Relaxed structures: Pm-3m HfRu(110) on Fd-3m Ge(110)

3 cells of HfRu(110) on 2 of Ge(110), with [1-11] along [001]; the film is strained by +1.5% and +1.5% in the plane and −1.0% along its normal. The learned potential PET-MAD placed the film on the substrate, for up to three pairs of terminations. DFT then relaxed up to 6 Å on each side of the interface, with the rest of the substrate held and the rest of the film rigid, and the same atoms of each slab alone.

The strained slab of Pm-3m HfRu(110) alone (18 Hf and 18 Ru atoms), relaxed in r2SCAN+rVV10:
36
Lattice="0 5.658 0 -8.0016 0 0 0 0 25.6" pbc="T T F"
Hf -7.013 0.709 7.18
Hf -1.678 2.595 7.18
Hf -4.345 4.481 7.18
Ru -4.346 1.651 7.34
Ru -7.014 3.537 7.34
Ru -1.679 5.423 7.34
Hf -3.012 0.709 9.406
Ru -0.345 1.652 9.443
Hf -5.68 2.595 9.406
Ru -3.013 3.538 9.443
Hf -0.345 4.481 9.406
Ru -5.68 5.424 9.443
Hf -7.014 0.709 11.68
Ru -4.347 1.652 11.697
Hf -1.679 2.595 11.68
Ru -7.014 3.538 11.697
Hf -4.346 4.481 11.68
Ru -1.679 5.424 11.697
Hf -3.013 0.709 13.923
Ru -0.346 1.652 13.923
Hf -5.681 2.595 13.923
Ru -3.013 3.538 13.923
Hf -0.346 4.481 13.923
Ru -5.681 5.424 13.923
Hf -7.011 0.709 16.231
Ru -4.346 1.653 16.19
Hf -1.677 2.595 16.231
Ru -7.013 3.539 16.19
Hf -4.344 4.481 16.231
Ru -1.679 5.425 16.19
Ru -0.344 1.649 18.279
Ru -3.012 3.535 18.279
Ru -5.679 5.42 18.279
Hf -3.008 0.711 18.478
Hf -5.675 2.597 18.478
Hf -0.341 4.483 18.478
